Relaxed structures: F-43m ZnTe(110) on P63/mmc MoTe2(0001)

5 cells of ZnTe(110) on 12 of MoTe2(0001), with [1-1-1] along [11-20]; the film is strained by +0.9% and −1.1% in the plane and +0.2% along its normal. The learned potential PET-MAD placed the film on the substrate, for up to three pairs of terminations. DFT then relaxed up to 6 Å on each side of the interface, with the rest of the substrate held and the rest of the film rigid, and the same atoms of each slab alone.

The interface (48 Mo, 141 Te and 45 Zn atoms), relaxed in r2SCAN+rVV10:
234
Lattice="-10.6375 0 0 3.5458 -12.2831 0 0 0 60.48" pbc="T T F"
Te -5.324 -11.259 7.266
Te -1.778 -11.259 7.266
Te 1.768 -11.259 7.266
Te -7.097 -8.189 7.266
Te -3.551 -8.189 7.266
Te -0.005 -8.189 7.266
Te -8.87 -5.118 7.266
Te -5.324 -5.118 7.266
Te -1.778 -5.118 7.266
Te -7.097 -2.047 7.266
Te -3.551 -2.047 7.266
Te -0.005 -2.047 7.266
Mo -7.099 -10.235 9.056
Mo -3.553 -10.235 9.056
Mo -0.007 -10.235 9.056
Mo -5.326 -7.164 9.056
Mo -1.78 -7.164 9.056
Mo 1.766 -7.164 9.056
Mo -7.099 -4.094 9.056
Mo -3.553 -4.094 9.056
Mo -0.007 -4.094 9.056
Mo -8.871 -1.023 9.056
Mo -5.326 -1.023 9.056
Mo -1.78 -1.023 9.056
Te -5.325 -11.26 10.85
Te -1.779 -11.26 10.85
Te 1.767 -11.26 10.85
Te -7.098 -8.189 10.85
Te -3.552 -8.189 10.85
Te -0.006 -8.189 10.85
Te -8.87 -5.118 10.85
Te -5.325 -5.118 10.85
Te -1.779 -5.118 10.85
Te -7.098 -2.047 10.85
Te -3.552 -2.047 10.85
Te -0.006 -2.047 10.85
Te -7.092 -10.236 14.327
Te -3.546 -10.236 14.327
Te 0 -10.236 14.327
Te -5.319 -7.165 14.327
Te -1.773 -7.165 14.327
Te 1.773 -7.165 14.327
Te -7.092 -4.094 14.327
Te -3.546 -4.094 14.327
Te 0 -4.094 14.327
Te -8.865 -1.024 14.327
Te -5.319 -1.024 14.327
Te -1.773 -1.024 14.327
Mo -5.319 -11.259 16.123
Mo -1.773 -11.259 16.123
Mo 1.773 -11.259 16.123
Mo -7.092 -8.189 16.123
Mo -3.546 -8.189 16.123
Mo 0 -8.189 16.123
Mo -8.865 -5.118 16.123
Mo -5.319 -5.118 16.123
Mo -1.773 -5.118 16.123
Mo -7.092 -2.047 16.123
Mo -3.546 -2.047 16.123
Mo 0 -2.047 16.123
Te -7.092 -10.236 17.918
Te -3.546 -10.236 17.918
Te 0 -10.236 17.918
Te -5.319 -7.165 17.918
Te -1.773 -7.165 17.918
Te 1.773 -7.165 17.918
Te -7.092 -4.094 17.918
Te -3.546 -4.094 17.918
Te 0 -4.094 17.918
Te -8.865 -1.024 17.918
Te -5.319 -1.024 17.918
Te -1.773 -1.024 17.918
Te -5.319 -11.259 21.447
Te -1.773 -11.259 21.447
Te 1.773 -11.259 21.447
Te -7.092 -8.189 21.447
Te -3.546 -8.189 21.447
Te 0 -8.189 21.447
Te -8.865 -5.118 21.447
Te -5.319 -5.118 21.447
Te -1.773 -5.118 21.447
Te -7.092 -2.047 21.447
Te -3.546 -2.047 21.447
Te 0 -2.047 21.447
Mo -7.092 -10.236 23.242
Mo -3.546 -10.236 23.242
Mo 0 -10.236 23.242
Mo -5.319 -7.165 23.242
Mo -1.773 -7.165 23.242
Mo 1.773 -7.165 23.242
Mo -7.092 -4.094 23.242
Mo -3.546 -4.094 23.242
Mo 0 -4.094 23.242
Mo -8.865 -1.024 23.242
Mo -5.319 -1.024 23.242
Mo -1.773 -1.024 23.242
Te -5.319 -11.259 25.038
Te -1.773 -11.259 25.038
Te 1.773 -11.259 25.038
Te -7.092 -8.189 25.038
Te -3.546 -8.189 25.038
Te 0 -8.189 25.038
Te -8.865 -5.118 25.038
Te -5.319 -5.118 25.038
Te -1.773 -5.118 25.038
Te -7.092 -2.047 25.038
Te -3.546 -2.047 25.038
Te 0 -2.047 25.038
Te -7.098 -10.234 28.519
Te -3.552 -10.243 28.493
Te 0.02 -10.227 28.505
Te -5.333 -7.168 28.491
Te -1.768 -7.167 28.506
Te 1.769 -7.159 28.523
Te -7.098 -4.094 28.509
Te -3.539 -4.097 28.496
Te 0.009 -4.09 28.516
Te -8.88 -1.022 28.505
Te -5.317 -1.024 28.487
Te -1.772 -1.023 28.525
Mo -5.324 -11.266 30.301
Mo -1.755 -11.257 30.273
Mo 1.771 -11.256 30.32
Mo -7.09 -8.183 30.307
Mo -3.564 -8.189 30.277
Mo 0 -8.193 30.312
Mo -8.867 -5.115 30.319
Mo -5.308 -5.126 30.284
Mo -1.767 -5.112 30.295
Mo -3.561 -2.056 30.295
Mo 0.004 -2.053 30.316
Mo -7.096 -2.029 30.284
Te -3.526 -10.242 32.048
Te -7.085 -10.228 32.103
Te -0.009 -10.239 32.111
Te -5.316 -7.16 32.096
Te -1.802 -7.169 32.062
Te 1.774 -7.167 32.11
Te -7.066 -4.075 32.062
Te -3.545 -4.105 32.085
Te -0.005 -4.097 32.118
Te -8.858 -1.021 32.106
Te -5.329 -1.006 32.074
Te -1.794 -1.041 32.088
Te 2.805 -12.193 35.644
Te -4.272 -2.39 35.647
Te -4.305 -9.713 35.672
Te -0.706 -7.286 35.677
Te -7.84 -4.85 35.676
Zn -5.357 -11.972 36.322
Zn -1.816 -9.515 36.325
Zn -5.358 -4.621 36.334
Zn -1.798 -2.156 36.328
Zn 1.757 -7.089 36.375
Zn 2.011 -11.138 37.906
Zn -5.075 -8.672 37.939
Zn -1.531 -6.213 37.916
Zn -8.629 -3.759 37.918
Zn -5.079 -1.302 37.89
Te -0.645 -11.104 37.989
Te -7.723 -8.666 38.035
Te -4.184 -6.191 38.01
Te -0.641 -3.733 38.007
Te -7.734 -1.276 37.989
Te -4.195 -9.865 40.132
Zn -1.549 -9.879 40.147
Te -0.659 -7.402 40.124
Te -7.746 -4.941 40.124
Te -4.207 -2.479 40.113
Zn -8.646 -0.053 40.146
Te -0.658 -0.034 40.12
Zn 1.986 -7.412 40.159
Zn -5.098 -4.954 40.154
Zn -1.561 -2.504 40.154
Te -0.648 -11.097 42.29
Zn 1.997 -11.106 42.29
Te -7.739 -8.64 42.29
Zn -5.094 -8.65 42.29
Te -4.194 -6.183 42.29
Zn -1.548 -6.193 42.29
Zn -8.64 -3.737 42.29
Te -0.648 -3.727 42.29
Te -7.739 -1.27 42.29
Zn -5.094 -1.28 42.29
Te -4.194 -9.868 44.447
Zn -1.549 -9.878 44.447
Te -0.648 -7.412 44.447
Zn 1.997 -7.421 44.447
Te -7.739 -4.955 44.447
Zn -5.094 -4.965 44.447
Te -4.194 -2.498 44.447
Zn -1.548 -2.508 44.447
Zn -8.64 -0.052 44.447
Te -0.648 -0.042 44.447
Te -0.648 -11.097 46.603
Zn 1.997 -11.106 46.603
Te -7.739 -8.64 46.603
Zn -5.094 -8.65 46.603
Te -4.194 -6.183 46.603
Zn -1.548 -6.193 46.603
Zn -8.64 -3.737 46.603
Te -0.648 -3.727 46.603
Te -7.739 -1.27 46.603
Zn -5.094 -1.28 46.603
Zn -1.555 -9.869 48.73
Zn 1.99 -7.412 48.73
Zn -5.101 -4.956 48.73
Zn -1.555 -2.499 48.73
Zn -8.647 -0.043 48.73
Te -4.203 -9.854 48.772
Te -0.657 -7.398 48.772
Te -7.748 -4.941 48.772
Te -4.203 -2.485 48.772
Te -0.657 -0.028 48.772
Te -0.648 -11.104 50.879
Te -7.74 -8.647 50.879
Te -4.194 -6.191 50.879
Te -0.648 -3.734 50.879
Te -7.74 -1.277 50.879
Zn 2.003 -11.122 50.984
Zn -5.088 -8.665 50.984
Zn -1.543 -6.209 50.984
Zn -8.634 -3.752 50.984
Zn -5.088 -1.296 50.984
Zn -5.377 -11.958 52.521
Zn -1.831 -9.501 52.521
Zn 1.715 -7.045 52.521
Zn -5.377 -4.588 52.521
Zn -1.831 -2.131 52.521
Te 2.798 -12.193 53.249
Te -4.294 -9.736 53.249
Te -0.748 -7.279 53.249
Te -7.839 -4.823 53.249
Te -4.294 -2.366 53.249

The strained slab of F-43m ZnTe(110) alone (45 Te and 45 Zn atoms), relaxed in r2SCAN+rVV10:
90
Lattice="-10.6375 0 0 3.5458 -12.2831 0 0 0 30.72" pbc="T T F"
Te 2.8 -12.196 6.558
Te -4.29 -9.74 6.559
Te -0.748 -7.281 6.559
Te -7.84 -4.826 6.558
Te -4.293 -2.37 6.558
Zn -5.377 -11.959 7.285
Zn -1.83 -9.502 7.286
Zn 1.712 -7.045 7.286
Zn -5.378 -4.589 7.285
Zn -1.832 -2.132 7.286
Zn 2.004 -11.125 8.824
Zn -5.088 -8.668 8.824
Zn -1.541 -6.21 8.823
Zn -8.633 -3.755 8.823
Zn -5.087 -1.297 8.823
Te -0.647 -11.106 8.929
Te -7.739 -8.65 8.928
Te -4.193 -6.192 8.928
Te -0.646 -3.735 8.928
Te -7.739 -1.279 8.928
Te -4.203 -9.858 11.034
Te -0.656 -7.401 11.034
Te -7.748 -4.945 11.034
Te -4.202 -2.488 11.033
Te -0.656 -0.032 11.035
Zn -1.555 -9.872 11.078
Zn 1.991 -7.415 11.077
Zn -5.101 -4.959 11.077
Zn -1.555 -2.502 11.077
Zn -8.647 -0.046 11.077
Te -0.645 -11.102 13.204
Zn 2.001 -11.111 13.204
Zn -5.091 -8.655 13.204
Te -7.736 -8.645 13.204
Te -4.19 -6.189 13.204
Zn -1.545 -6.198 13.204
Zn -8.637 -3.742 13.204
Te -0.644 -3.732 13.204
Te -7.736 -1.275 13.204
Zn -5.091 -1.285 13.204
Te -4.19 -9.873 15.36
Zn -1.545 -9.883 15.36
Te -0.645 -7.417 15.36
Zn 2.001 -7.427 15.36
Te -7.736 -4.96 15.36
Zn -5.091 -4.97 15.36
Te -4.19 -2.504 15.36
Zn -1.545 -2.513 15.36
Zn -8.637 -0.057 15.36
Te -0.644 -0.047 15.36
Te -0.645 -11.102 17.517
Zn 2.001 -11.111 17.517
Zn -5.091 -8.655 17.517
Te -7.736 -8.645 17.517
Te -4.19 -6.189 17.517
Zn -1.545 -6.198 17.517
Zn -8.637 -3.742 17.517
Te -0.644 -3.732 17.517
Te -7.736 -1.275 17.517
Zn -5.091 -1.285 17.517
Zn -1.552 -9.874 19.644
Zn 1.994 -7.418 19.644
Zn -5.098 -4.961 19.644
Zn -1.552 -2.504 19.644
Zn -8.644 -0.048 19.644
Te -4.199 -9.86 19.685
Te -0.654 -7.403 19.685
Te -7.745 -4.946 19.685
Te -4.199 -2.49 19.685
Te -0.654 -0.033 19.685
Te -0.645 -11.109 21.793
Te -7.737 -8.652 21.793
Te -4.191 -6.196 21.793
Te -0.645 -3.739 21.793
Te -7.737 -1.282 21.793
Zn 2.006 -11.127 21.898
Zn -5.085 -8.671 21.898
Zn -1.539 -6.214 21.898
Zn -8.631 -3.757 21.898
Zn -5.085 -1.301 21.898
Zn -5.374 -11.963 23.435
Zn -1.828 -9.506 23.435
Zn 1.718 -7.05 23.435
Zn -5.374 -4.593 23.435
Zn -1.828 -2.136 23.435
Te 2.801 -12.198 24.163
Te -4.29 -9.741 24.163
Te -0.745 -7.285 24.163
Te -7.836 -4.828 24.163
Te -4.29 -2.371 24.163
